Relaxed structures from a DFT study of the C vacancy at the C core of the basal 30° Shockley partial in SiC (P63mc)

They can include metastable forms and reference structures, such as a clean host or a free molecule. Learned potentials proposed many of the starting structures, and made any amorphous part.

The defect in the dipole's cell (C447Si448, charge +1, net moment 1 μB), relaxed in r2SCAN:
895
Lattice="19.1785 -20.1684 -0.681 18.2296 20.1684 0.7312 0 0 12.3107" pbc="T T T"
Si 20.815 -2.199 0.128
C 15.357 -0.334 0.062
Si 11.782 0.222 0.072
C 17.272 -17.957 0.194
Si 20.839 -17.334 0.199
C 20.895 -5.353 0.239
Si 19.104 -4.729 0.225
C 19.048 -2.834 0.152
C 24.43 -2.8 0.183
Si 15.48 -2.223 0.182
Si 26.208 -2.136 0.195
C 15.553 -15.434 0.286
C 20.891 -15.444 0.252
Si 19.115 -14.81 0.261
C 19.143 -12.914 0.291
C 24.504 -12.931 0.316
Si 15.585 -12.287 0.324
Si 20.926 -12.29 0.292
C 15.591 -10.4 0.323
C 20.932 -10.399 0.302
Si 17.368 -9.771 0.301
Si 22.714 -9.762 0.324
C 17.359 -7.877 0.282
C 22.705 -7.861 0.317
Si 15.58 -7.259 0.297
Si 20.918 -7.244 0.282
C 15.555 -5.371 0.267
Si 13.777 -4.751 0.308
Si 24.473 -4.696 0.277
C 13.721 -2.855 0.263
C 13.806 -12.902 0.364
C 10.257 -10.386 0.427
C 26.288 -10.405 0.385
Si 12.036 -9.771 0.374
C 12.032 -7.884 0.355
Si 10.255 -7.279 0.416
Si 26.284 -7.211 0.392
C 10.251 -5.394 0.425
C 26.28 -5.299 0.358
Si 10.239 -2.272 0.443
Si 28.07 -9.768 0.452
C 28.066 -7.856 0.477
Si 8.485 -4.778 0.508
Si 29.895 -4.698 0.544
C 31.673 -5.351 0.598
C 8.489 -2.872 0.566
C 29.94 -2.801 0.604
C 3.229 -2.843 0.671
Si 5.007 -2.223 0.658
Si 31.754 -2.191 0.691
Si 8.646 0.231 0.746
C 5.107 -0.328 0.752
C 31.881 -0.297 0.839
Si 3.34 0.312 0.779
Si 35.423 0.321 0.841
Si 30.142 0.345 0.911
C 3.435 2.2 0.878
C 8.868 2.091 1.012
C 30.202 2.243 1.026
Si 7.044 2.781 0.95
Si 33.74 2.845 0.963
C 7.097 4.675 1.002
Si 5.304 5.335 0.969
Si 7.111 7.861 1.043
Si 28.48 2.972 1.142
Si 10.694 5.294 1.125
Si 32.018 5.375 1.07
C 10.688 7.206 1.125
C 12.488 4.665 1.249
C 28.49 4.829 1.163
Si 26.71 5.421 1.24
C 26.709 7.3 1.231
Si 12.471 7.852 1.204
Si 28.488 7.906 1.172
C 12.464 9.751 1.216
Si 24.926 10.401 1.228
C 24.93 12.286 1.224
Si 12.472 12.923 1.249
C 24.996 2.253 1.314
C 23.181 4.754 1.32
Si 16.076 5.348 1.323
Si 21.404 5.373 1.34
C 16.051 7.243 1.281
C 21.384 7.265 1.308
Si 17.827 7.875 1.302
Si 23.154 7.897 1.284
C 17.817 9.764 1.292
C 23.15 9.778 1.266
Si 14.248 10.389 1.261
Si 19.596 10.399 1.293
C 14.253 12.289 1.283
C 19.603 12.293 1.301
Si 17.827 12.914 1.31
Si 23.158 12.909 1.272
C 17.854 14.805 1.342
C 23.177 14.795 1.304
Si 16.081 15.438 1.341
Si 21.411 15.431 1.341
Si 25.072 0.353 1.435
C 14.326 2.182 1.416
C 19.7 2.215 1.423
Si 12.511 2.768 1.356
Si 17.913 2.836 1.42
Si 23.222 2.865 1.369
C 17.862 4.724 1.354
C 16.135 17.334 1.403
Si 17.924 17.964 1.421
C 23.339 -0.297 1.522
Si 19.799 0.32 1.525
C 18.007 19.859 1.5
C 18.044 -0.323 1.559
Si 14.439 0.295 1.583
C 19.936 -17.96 1.723
Si 18.168 -17.329 1.741
C 16.386 -2.846 1.72
C 21.728 -2.822 1.69
Si 18.146 -2.211 1.676
Si 23.5 -2.181 1.686
C 12.634 -0.37 1.681
C 18.217 -15.439 1.795
Si 16.447 -14.805 1.824
Si 21.792 -14.814 1.8
C 21.82 -12.916 1.83
Si 18.252 -12.29 1.834
C 18.26 -10.401 1.838
Si 20.039 -9.768 1.837
C 14.694 -7.88 1.845
C 20.029 -7.872 1.823
Si 18.247 -7.253 1.814
C 18.223 -5.364 1.776
C 23.581 -5.334 1.818
Si 16.44 -4.741 1.787
Si 21.782 -4.718 1.772
C 27.206 -2.72 1.815
Si 12.835 -2.249 1.814
C 16.472 -12.912 1.854
Si 12.924 -12.275 1.913
Si 23.606 -12.293 1.852
C 12.927 -10.395 1.905
C 23.61 -10.397 1.869
Si 14.703 -9.772 1.866
Si 25.393 -9.759 1.914
C 25.387 -7.848 1.92
Si 12.915 -7.269 1.883
Si 23.597 -7.23 1.86
C 12.895 -5.379 1.866
Si 27.191 -4.654 1.903
Si 9.364 -9.773 1.974
C 9.363 -7.892 1.96
Si 7.589 -7.275 2.023
Si 28.965 -7.223 2.034
C 7.599 -5.391 2.05
Si 11.118 -4.77 1.955
C 11.077 -2.843 1.985
C 28.975 -5.318 2.051
Si 5.833 -4.753 2.113
Si 29.052 -2.159 2.144
Si 32.581 -4.722 2.161
C 5.868 -2.859 2.179
C 32.634 -2.825 2.229
Si 7.641 -2.263 2.155
Si 2.35 -2.209 2.221
Si 34.432 -2.201 2.269
C 7.786 -0.372 2.269
C 2.432 -0.314 2.296
Si 0.672 0.319 2.319
Si 5.997 0.294 2.31
Si 27.634 0.55 2.347
C 34.523 -0.306 2.368
Si 32.763 0.33 2.404
Si 4.34 2.824 2.438
C 29.274 -0.292 2.456
C 6.124 2.175 2.458
C 32.846 2.22 2.497
C 4.395 4.713 2.492
Si 9.789 2.732 2.644
Si 31.093 2.862 2.567
C 9.791 4.643 2.631
C 31.126 4.751 2.614
Si 8.001 5.31 2.567
C 8.008 7.219 2.587
C 27.619 2.37 2.705
Si 29.37 5.419 2.694
C 29.377 7.298 2.703
Si 9.792 7.85 2.654
C 9.787 9.754 2.68
Si 11.569 10.393 2.745
Si 25.851 2.918 2.824
C 25.827 4.792 2.797
Si 13.393 5.323 2.793
Si 24.054 5.397 2.843
C 13.373 7.224 2.756
C 18.72 7.254 2.848
C 24.043 7.283 2.82
Si 15.153 7.864 2.808
Si 20.493 7.884 2.845
Si 25.818 7.904 2.777
C 15.143 9.757 2.806
C 20.486 9.771 2.83
C 25.816 9.781 2.759
Si 16.925 10.393 2.829
Si 22.262 10.402 2.81
C 11.569 12.299 2.773
C 16.932 12.29 2.844
C 22.268 12.292 2.813
Si 15.152 12.915 2.832
Si 20.495 12.914 2.841
C 11.604 2.127 2.899
C 22.353 2.23 2.927
Si 15.237 2.823 2.943
Si 20.575 2.848 2.947
C 15.188 4.71 2.861
C 20.525 4.736 2.89
Si 18.745 5.361 2.885
C 15.179 14.807 2.864
C 20.518 14.802 2.873
Si 18.749 15.436 2.891
C 18.799 17.33 2.949
C 26.052 -0.246 2.988
Si 22.443 0.335 3.041
C 17.032 2.204 2.968
C 15.395 -0.338 3.112
C 20.694 -0.311 3.084
Si 17.146 0.31 3.076
C 19.047 -2.834 3.23
Si 20.813 -2.199 3.207
C 17.272 -17.956 3.271
Si 20.834 -17.331 3.276
C 20.889 -15.442 3.329
Si 19.113 -14.808 3.339
C 15.565 -5.378 3.342
C 20.895 -5.354 3.318
Si 19.105 -4.73 3.303
C 13.749 -2.873 3.328
C 24.446 -2.787 3.259
Si 15.496 -2.226 3.25
Si 26.235 -2.117 3.279
Si 11.778 0.249 3.292
C 15.554 -15.434 3.363
C 13.807 -12.903 3.441
C 19.141 -12.913 3.369
C 24.5 -12.923 3.394
Si 15.586 -12.289 3.4
Si 20.925 -12.289 3.37
C 15.593 -10.404 3.398
C 20.932 -10.398 3.38
Si 17.37 -9.773 3.378
Si 22.714 -9.763 3.401
C 12.033 -7.893 3.432
C 17.363 -7.88 3.359
C 22.705 -7.862 3.394
Si 15.585 -7.265 3.374
Si 20.918 -7.244 3.36
C 26.282 -5.299 3.434
Si 13.788 -4.765 3.383
Si 24.478 -4.689 3.354
C 10.256 -10.388 3.504
C 26.288 -10.403 3.463
Si 12.037 -9.777 3.451
Si 28.07 -9.767 3.529
Si 10.253 -7.292 3.487
Si 26.285 -7.21 3.469
C 10.247 -5.419 3.496
C 28.067 -7.855 3.554
Si 8.476 -4.795 3.595
Si 29.894 -4.699 3.627
Si 10.225 -2.321 3.619
C 31.673 -5.351 3.676
C 8.473 -2.919 3.663
C 3.218 -2.845 3.746
C 29.936 -2.803 3.694
Si 4.991 -2.223 3.736
Si 31.749 -2.187 3.776
C 5.072 -0.328 3.815
Si 3.321 0.314 3.847
C 31.862 -0.293 3.935
Si 8.585 0.268 3.889
Si 35.425 0.321 3.918
Si 30.103 0.353 4.006
C 3.428 2.203 3.955
Si 7.033 2.808 4.036
Si 33.741 2.846 4.04
Si 5.298 5.346 4.048
C 8.81 2.14 4.1
C 30.205 2.241 4.11
C 7.082 4.696 4.081
Si 32.019 5.375 4.147
Si 7.11 7.862 4.12
C 10.211 -0.51 4.169
Si 28.474 2.928 4.229
C 28.486 4.804 4.244
Si 10.701 5.3 4.201
C 10.69 7.211 4.202
Si 28.487 7.906 4.25
C 12.503 4.686 4.325
Si 26.712 5.415 4.318
C 26.709 7.296 4.309
Si 12.473 7.853 4.281
C 12.465 9.752 4.293
C 23.149 9.778 4.343
Si 14.249 10.39 4.339
Si 24.926 10.4 4.305
C 24.93 12.285 4.3
Si 12.472 12.923 4.326
Si 23.157 12.907 4.348
C 24.996 2.262 4.388
Si 12.543 2.798 4.421
Si 23.222 2.866 4.444
C 17.863 4.724 4.431
C 23.18 4.754 4.397
Si 16.076 5.349 4.4
Si 21.403 5.373 4.417
C 16.05 7.244 4.358
C 21.383 7.265 4.386
Si 17.827 7.876 4.38
Si 23.153 7.897 4.361
C 17.817 9.764 4.37
Si 19.596 10.398 4.371
C 14.253 12.29 4.36
C 19.604 12.292 4.379
Si 17.827 12.914 4.388
C 17.854 14.804 4.42
C 23.174 14.792 4.38
Si 16.081 15.438 4.419
Si 21.408 15.43 4.418
Si 25.11 0.37 4.496
C 14.358 2.189 4.487
C 19.702 2.215 4.501
Si 17.916 2.836 4.498
C 16.135 17.333 4.48
Si 17.923 17.964 4.499
C 18.042 -0.321 4.641
C 23.358 -0.288 4.583
Si 14.54 0.297 4.645
Si 19.797 0.32 4.605
C 18.008 19.859 4.577
C 12.85 -0.373 4.723
C 19.934 -17.959 4.802
Si 18.167 -17.329 4.82
Si 21.783 -4.716 4.849
C 16.388 -2.845 4.8
C 21.73 -2.819 4.766
Si 18.147 -2.21 4.756
Si 23.504 -2.173 4.759
C 18.217 -15.439 4.873
Si 16.446 -14.805 4.903
Si 21.788 -14.809 4.879
C 16.471 -12.912 4.932
C 21.817 -12.913 4.908
Si 18.252 -12.29 4.913
Si 23.605 -12.292 4.931
C 18.26 -10.402 4.917
C 23.61 -10.396 4.948
Si 14.708 -9.78 4.944
Si 20.039 -9.768 4.916
C 14.707 -7.895 4.922
C 20.03 -7.872 4.901
Si 18.248 -7.254 4.892
Si 23.597 -7.229 4.936
C 12.93 -5.424 4.941
C 18.224 -5.365 4.854
C 23.581 -5.334 4.892
Si 16.441 -4.741 4.865
C 27.197 -2.731 4.896
Si 12.879 -2.268 4.873
Si 12.925 -12.276 4.99
C 12.929 -10.397 4.983
Si 25.393 -9.758 4.992
C 9.363 -7.894 5.04
C 25.388 -7.847 4.997
Si 12.932 -7.292 4.959
Si 11.158 -4.846 5.019
Si 27.188 -4.657 4.982
C 11.172 -3.015 5.021
Si 9.364 -9.774 5.053
Si 7.587 -7.281 5.104
Si 28.965 -7.225 5.112
C 7.589 -5.406 5.131
C 28.973 -5.322 5.13
Si 5.827 -4.758 5.19
Si 32.583 -4.723 5.238
Si 7.599 -2.252 5.217
Si 29.022 -2.147 5.223
C 5.843 -2.87 5.254
C 32.639 -2.828 5.305
Si 2.35 -2.209 5.301
Si 34.435 -2.201 5.346
C 7.611 -0.359 5.327
C 2.434 -0.313 5.38
C 34.532 -0.306 5.444
Si 0.672 0.319 5.4
Si 5.924 0.305 5.388
C 29.162 -0.262 5.516
Si 32.776 0.331 5.473
C 6.1 2.189 5.535
Si 4.331 2.835 5.517
C 32.85 2.221 5.575
Si 31.097 2.864 5.641
C 4.388 4.721 5.57
Si 8.003 5.314 5.641
Si 9.803 2.743 5.695
C 9.798 4.653 5.706
C 31.127 4.753 5.692
C 8.008 7.223 5.665
Si 9.793 7.852 5.731
C 27.59 2.373 5.778
Si 29.372 5.421 5.763
C 13.374 7.231 5.836
C 29.377 7.298 5.778
C 9.787 9.755 5.757
C 25.815 9.78 5.836
Si 11.57 10.393 5.823
C 10.251 -0.52 5.916
C 11.643 2.154 5.946
Si 25.836 2.929 5.898
C 15.19 4.714 5.942
C 25.821 4.799 5.877
Si 13.397 5.332 5.874
Si 24.05 5.4 5.921
C 18.719 7.254 5.926
C 24.041 7.285 5.898
Si 15.154 7.866 5.886
Si 20.493 7.884 5.923
Si 25.817 7.904 5.853
C 15.144 9.758 5.884
C 20.485 9.77 5.908
Si 16.926 10.394 5.907
Si 22.262 10.402 5.888
C 11.57 12.299 5.85
C 16.932 12.29 5.922
C 22.269 12.291 5.891
Si 15.153 12.915 5.909
Si 20.495 12.914 5.919
C 15.18 14.807 5.942
C 25.945 -0.284 6.045
C 17.038 2.206 6.049
C 22.357 2.23 6.005
Si 15.243 2.826 6.02
Si 20.576 2.847 6.026
C 20.526 4.735 5.968
Si 18.744 5.36 5.964
C 20.518 14.802 5.952
Si 18.749 15.436 5.969
C 18.798 17.331 6.028
Si 22.454 0.336 6.111
Si 27.589 0.554 6.141
C 15.414 -0.332 6.215
C 20.701 -0.311 6.162
Si 11.883 0.265 6.172
Si 17.155 0.312 6.171
C 19.048 -2.833 6.309
C 24.429 -2.799 6.338
Si 15.502 -2.221 6.335
Si 20.816 -2.199 6.285
C 17.272 -17.957 6.35
Si 20.834 -17.33 6.355
C 15.553 -15.434 6.442
C 20.888 -15.441 6.407
Si 19.113 -14.808 6.417
C 19.141 -12.913 6.447
Si 20.925 -12.289 6.448
C 17.364 -7.88 6.438
Si 20.918 -7.244 6.438
C 15.567 -5.378 6.422
C 20.895 -5.353 6.395
Si 19.105 -4.729 6.381
Si 24.472 -4.695 6.432
C 13.756 -2.871 6.414
Si 26.207 -2.136 6.351
C 13.806 -12.903 6.52
C 24.502 -12.926 6.471
Si 15.585 -12.289 6.48
C 15.593 -10.405 6.48
C 20.932 -10.398 6.458
C 26.288 -10.403 6.54
Si 12.037 -9.778 6.53
Si 17.37 -9.774 6.457
Si 22.714 -9.762 6.479
C 12.034 -7.895 6.51
C 22.706 -7.861 6.472
Si 15.586 -7.265 6.451
Si 26.284 -7.21 6.547
C 26.28 -5.299 6.513
Si 13.791 -4.765 6.459
Si 10.258 -2.33 6.492
C 10.256 -10.389 6.584
Si 28.071 -9.767 6.607
C 28.066 -7.856 6.633
Si 10.253 -7.295 6.57
C 10.249 -5.426 6.572
Si 8.481 -4.79 6.656
Si 29.895 -4.698 6.699
C 8.491 -2.908 6.7
C 31.673 -5.351 6.753
C 3.218 -2.845 6.827
C 29.94 -2.801 6.76
Si 4.991 -2.222 6.814
Si 31.754 -2.191 6.847
Si 8.671 0.244 6.772
C 5.065 -0.327 6.917
Si 3.319 0.315 6.941
C 31.882 -0.297 6.994
Si 35.423 0.321 6.998
C 3.425 2.204 7.035
Si 30.143 0.345 7.066
Si 7.051 2.79 7.099
Si 33.74 2.845 7.119
Si 5.303 5.341 7.123
C 8.851 2.113 7.153
C 30.203 2.243 7.181
C 7.091 4.686 7.155
Si 32.018 5.375 7.225
Si 7.111 7.863 7.197
Si 28.48 2.972 7.297
C 28.49 4.829 7.318
Si 10.7 5.303 7.277
C 10.69 7.213 7.28
Si 28.487 7.904 7.328
C 12.501 4.692 7.404
Si 26.709 5.421 7.395
C 16.05 7.245 7.438
C 26.708 7.299 7.387
Si 12.473 7.854 7.361
Si 23.153 7.896 7.439
C 12.465 9.753 7.371
C 17.817 9.765 7.448
C 23.149 9.777 7.422
Si 14.249 10.39 7.417
Si 19.596 10.398 7.449
Si 24.926 10.398 7.384
C 14.253 12.29 7.438
C 24.929 12.28 7.381
Si 12.472 12.923 7.404
Si 23.157 12.906 7.428
C 24.996 2.253 7.47
Si 12.539 2.804 7.486
Si 23.221 2.865 7.525
C 17.862 4.725 7.511
C 23.18 4.753 7.476
Si 16.076 5.35 7.48
Si 21.403 5.372 7.496
C 21.383 7.265 7.464
Si 17.827 7.876 7.458
C 19.604 12.292 7.458
Si 17.827 12.915 7.466
C 17.854 14.805 7.499
C 23.173 14.79 7.461
Si 16.081 15.438 7.497
Si 21.408 15.43 7.497
Si 25.071 0.353 7.591
C 14.349 2.192 7.563
C 19.701 2.216 7.581
Si 17.915 2.837 7.578
C 16.134 17.334 7.559
Si 17.924 17.964 7.579
C 18.048 -0.32 7.728
C 23.339 -0.297 7.679
Si 14.486 0.3 7.716
Si 19.801 0.321 7.688
C 18.008 19.859 7.66
C 21.727 -2.822 7.847
Si 18.148 -2.209 7.837
Si 23.499 -2.181 7.842
C 12.735 -0.356 7.771
C 19.936 -17.96 7.881
Si 18.169 -17.329 7.898
C 18.223 -5.364 7.933
Si 16.441 -4.739 7.944
Si 21.781 -4.717 7.928
C 16.388 -2.844 7.883
Si 12.846 -2.243 7.934
C 18.217 -15.44 7.951
Si 16.447 -14.805 7.981
Si 21.792 -14.813 7.955
C 16.472 -12.912 8.011
C 21.819 -12.916 7.985
Si 18.252 -12.29 7.991
Si 23.606 -12.293 8.007
C 18.26 -10.401 7.996
C 23.61 -10.396 8.025
Si 14.704 -9.774 8.021
Si 20.039 -9.768 7.994
C 14.698 -7.884 8
C 20.03 -7.871 7.979
Si 12.92 -7.274 8.035
Si 18.248 -7.253 7.97
Si 23.597 -7.23 8.016
C 12.906 -5.391 8.016
C 23.58 -5.334 7.973
C 27.206 -2.721 7.97
Si 12.924 -12.275 8.07
C 12.928 -10.396 8.062
Si 9.365 -9.772 8.133
Si 25.393 -9.759 8.07
C 9.364 -7.892 8.122
C 25.387 -7.848 8.076
Si 11.131 -4.783 8.081
Si 27.19 -4.654 8.059
C 11.104 -2.889 8.066
Si 7.589 -7.278 8.18
Si 28.965 -7.223 8.19
C 7.597 -5.401 8.203
C 28.975 -5.318 8.207
Si 5.836 -4.753 8.264
Si 32.581 -4.722 8.317
C 5.872 -2.859 8.323
Si 7.651 -2.258 8.272
Si 29.052 -2.159 8.3
C 32.634 -2.825 8.385
Si 2.352 -2.209 8.38
Si 34.433 -2.201 8.425
C 7.788 -0.365 8.356
Si 6.013 0.294 8.441
C 2.434 -0.314 8.466
C 34.523 -0.306 8.525
Si 0.674 0.319 8.482
Si 27.634 0.55 8.502
C 29.274 -0.292 8.611
Si 32.763 0.33 8.56
C 6.127 2.178 8.607
Si 4.344 2.824 8.59
C 4.395 4.714 8.646
C 32.847 2.22 8.653
Si 31.093 2.862 8.722
Si 8.002 5.313 8.715
C 8.008 7.222 8.742
Si 9.792 2.737 8.764
C 9.793 4.649 8.78
C 31.126 4.751 8.77
Si 29.37 5.419 8.85
Si 9.792 7.851 8.809
C 9.787 9.755 8.836
C 27.619 2.37 8.86
C 13.372 7.227 8.917
C 29.377 7.298 8.859
Si 25.818 7.904 8.933
C 25.816 9.781 8.915
Si 11.569 10.393 8.901
C 11.569 12.3 8.928
C 11.626 2.159 9.015
Si 25.851 2.918 8.979
C 15.186 4.711 9.021
C 20.525 4.736 9.047
C 25.827 4.792 8.953
Si 13.392 5.326 8.954
Si 18.744 5.361 9.043
Si 24.054 5.397 8.999
C 18.719 7.254 9.004
C 24.043 7.283 8.976
Si 15.153 7.865 8.966
Si 20.493 7.884 9.001
C 15.143 9.757 8.962
C 20.486 9.771 8.986
Si 16.925 10.394 8.985
Si 22.262 10.402 8.966
C 16.932 12.29 8.999
C 22.269 12.292 8.97
Si 15.152 12.915 8.987
Si 20.495 12.914 8.998
C 15.179 14.807 9.02
C 20.519 14.802 9.031
Si 18.75 15.436 9.048
C 26.052 -0.247 9.144
C 17.028 2.205 9.128
C 22.353 2.23 9.084
Si 15.234 2.823 9.098
Si 20.574 2.848 9.105
C 18.8 17.33 9.108
C 20.694 -0.311 9.245
Si 17.135 0.311 9.245
Si 22.443 0.335 9.199
C 15.373 -0.332 9.287
Si 11.828 0.288 9.261
C 17.273 -17.957 9.427
Si 20.841 -17.334 9.432
C 19.046 -2.833 9.39
C 24.446 -2.787 9.414
Si 15.485 -2.221 9.409
Si 20.813 -2.199 9.365
Si 26.235 -2.117 9.434
C 15.554 -15.434 9.519
C 20.892 -15.444 9.485
Si 19.115 -14.81 9.495
C 19.143 -12.914 9.525
C 24.501 -12.925 9.549
Si 20.926 -12.29 9.526
C 20.932 -10.399 9.536
Si 17.369 -9.772 9.534
C 17.36 -7.878 9.515
Si 15.581 -7.26 9.529
Si 20.918 -7.244 9.516
C 15.558 -5.373 9.499
C 20.894 -5.353 9.474
Si 13.779 -4.754 9.533
Si 19.103 -4.729 9.46
Si 24.478 -4.689 9.509
C 13.729 -2.86 9.482
C 13.807 -12.902 9.598
Si 15.585 -12.287 9.558
C 15.592 -10.401 9.557
C 26.288 -10.404 9.618
Si 12.036 -9.771 9.608
Si 22.714 -9.763 9.557
C 12.033 -7.885 9.588
C 22.705 -7.863 9.55
Si 10.257 -7.276 9.645
Si 26.285 -7.21 9.624
C 26.282 -5.299 9.589
Si 10.232 -2.322 9.639
C 10.242 -0.499 9.627
C 10.257 -10.385 9.662
Si 28.07 -9.767 9.684
C 28.067 -7.856 9.71
C 10.254 -5.391 9.65
Si 8.476 -4.787 9.736
C 31.672 -5.351 9.831
Si 29.893 -4.699 9.782
C 8.481 -2.914 9.79
C 29.936 -2.803 9.85
C 3.231 -2.842 9.902
Si 5.011 -2.223 9.885
Si 31.749 -2.187 9.931
C 5.123 -0.328 9.978
Si 3.349 0.311 10.009
Si 8.648 0.281 9.962
C 31.861 -0.293 10.09
Si 35.425 0.321 10.075
C 3.438 2.199 10.111
Si 30.102 0.353 10.161
C 8.832 2.142 10.24
Si 7.044 2.805 10.177
Si 33.741 2.846 10.196
C 7.086 4.693 10.233
Si 5.301 5.343 10.2
C 30.205 2.241 10.265
Si 32.019 5.375 10.303
Si 7.11 7.862 10.275
Si 28.474 2.928 10.384
C 28.486 4.804 10.4
Si 10.695 5.296 10.354
C 10.688 7.208 10.358
Si 12.471 7.852 10.439
Si 28.487 7.908 10.406
C 12.464 9.751 10.449
C 24.996 2.262 10.544
C 12.491 4.675 10.489
Si 26.712 5.416 10.473
C 16.05 7.243 10.516
C 21.383 7.266 10.541
C 26.71 7.297 10.465
Si 17.827 7.875 10.536
Si 23.154 7.897 10.516
C 17.817 9.764 10.526
C 23.15 9.779 10.499
Si 14.248 10.389 10.495
Si 19.596 10.398 10.526
Si 24.927 10.402 10.462
C 14.253 12.29 10.516
C 19.604 12.292 10.535
C 24.931 12.287 10.459
Si 12.472 12.923 10.482
Si 17.827 12.914 10.544
Si 23.159 12.909 10.505
C 23.179 14.795 10.536
C 14.334 2.186 10.646
Si 12.522 2.781 10.566
Si 23.222 2.866 10.6
C 17.86 4.724 10.589
C 23.181 4.755 10.553
Si 16.074 5.347 10.558
Si 21.404 5.374 10.573
C 17.854 14.804 10.576
Si 16.082 15.438 10.574
Si 21.413 15.432 10.573
C 16.136 17.333 10.636
C 23.36 -0.288 10.739
Si 25.111 0.37 10.651
C 19.697 2.215 10.659
Si 17.91 2.835 10.657
Si 17.925 17.964 10.656
C 18.008 19.859 10.737
C 18.03 -0.321 10.804
Si 14.473 0.3 10.81
Si 19.791 0.32 10.765
C 21.731 -2.82 10.921
Si 18.139 -2.21 10.914
Si 23.505 -2.173 10.914
C 12.714 -0.364 10.875
C 19.939 -17.961 10.957
Si 18.17 -17.33 10.975
C 18.218 -15.44 11.028
Si 21.793 -14.814 11.034
Si 18.245 -7.252 11.048
C 18.219 -5.363 11.01
C 23.582 -5.334 11.047
Si 16.434 -4.738 11.022
Si 21.783 -4.716 11.005
C 16.375 -2.842 10.959
Si 12.849 -2.248 11.02
Si 16.447 -14.805 11.058
C 16.472 -12.911 11.088
C 21.82 -12.917 11.063
Si 12.924 -12.273 11.146
Si 18.252 -12.29 11.068
Si 23.607 -12.294 11.086
C 12.927 -10.392 11.139
C 18.259 -10.401 11.073
C 23.611 -10.398 11.103
Si 14.703 -9.771 11.099
Si 20.038 -9.768 11.071
Si 25.394 -9.759 11.148
C 14.696 -7.881 11.078
C 20.028 -7.871 11.057
Si 12.919 -7.269 11.114
Si 23.597 -7.23 11.092
C 12.903 -5.383 11.097
Si 27.188 -4.657 11.137
C 27.197 -2.731 11.052
Si 9.366 -9.767 11.208
C 9.367 -7.882 11.197
C 25.388 -7.848 11.153
Si 11.128 -4.782 11.184
C 11.104 -2.882 11.191
Si 7.59 -7.273 11.26
Si 28.965 -7.225 11.268
C 7.599 -5.392 11.288
C 28.973 -5.322 11.285
Si 5.835 -4.753 11.345
Si 32.583 -4.723 11.393
C 5.87 -2.86 11.408
Si 7.637 -2.258 11.353
Si 29.022 -2.147 11.379
C 32.638 -2.828 11.46
Si 2.359 -2.209 11.455
Si 34.435 -2.201 11.501
C 7.771 -0.366 11.487
C 2.448 -0.314 11.534
Si 6.004 0.296 11.544
C 34.53 -0.306 11.599
Si 0.68 0.317 11.555
Si 32.775 0.331 11.628
C 29.162 -0.262 11.672
C 6.127 2.178 11.687
C 32.85 2.221 11.73
Si 4.343 2.825 11.67
C 4.396 4.713 11.724
Si 9.779 2.741 11.842
Si 31.097 2.864 11.796
C 31.127 4.753 11.847
Si 8 5.311 11.794
C 8.007 7.219 11.821
C 27.59 2.373 11.933
C 9.79 4.645 11.863
Si 29.372 5.422 11.919
C 29.378 7.299 11.933
Si 9.791 7.849 11.888
C 9.786 9.753 11.913
C 25.821 4.799 12.032
Si 13.389 5.32 12.033
C 13.371 7.222 11.994
Si 15.152 7.863 12.042
Si 25.818 7.906 12.009
C 15.142 9.756 12.039
C 25.817 9.783 11.992
Si 11.569 10.392 11.979
Si 22.262 10.403 12.043
C 11.569 12.299 12.006
C 22.269 12.293 12.047
C 11.585 2.107 12.111
Si 25.836 2.929 12.054
C 15.183 4.707 12.099
C 20.526 4.736 12.123
Si 18.745 5.36 12.119
Si 24.051 5.401 12.076
C 18.72 7.254 12.081
C 24.042 7.286 12.053
Si 20.494 7.884 12.078
C 20.486 9.771 12.063
Si 16.924 10.393 12.062
C 16.931 12.29 12.077
Si 15.152 12.914 12.065
Si 20.495 12.915 12.075
C 15.18 14.806 12.097
C 20.521 14.804 12.107
Si 18.751 15.436 12.124
C 25.946 -0.284 12.2
C 17.022 2.204 12.207
C 22.356 2.23 12.16
Si 15.225 2.821 12.181
Si 20.576 2.847 12.181
C 18.803 17.332 12.184
C 20.701 -0.312 12.315
Si 17.126 0.31 12.326
Si 22.454 0.336 12.265
Si 27.589 0.554 12.296
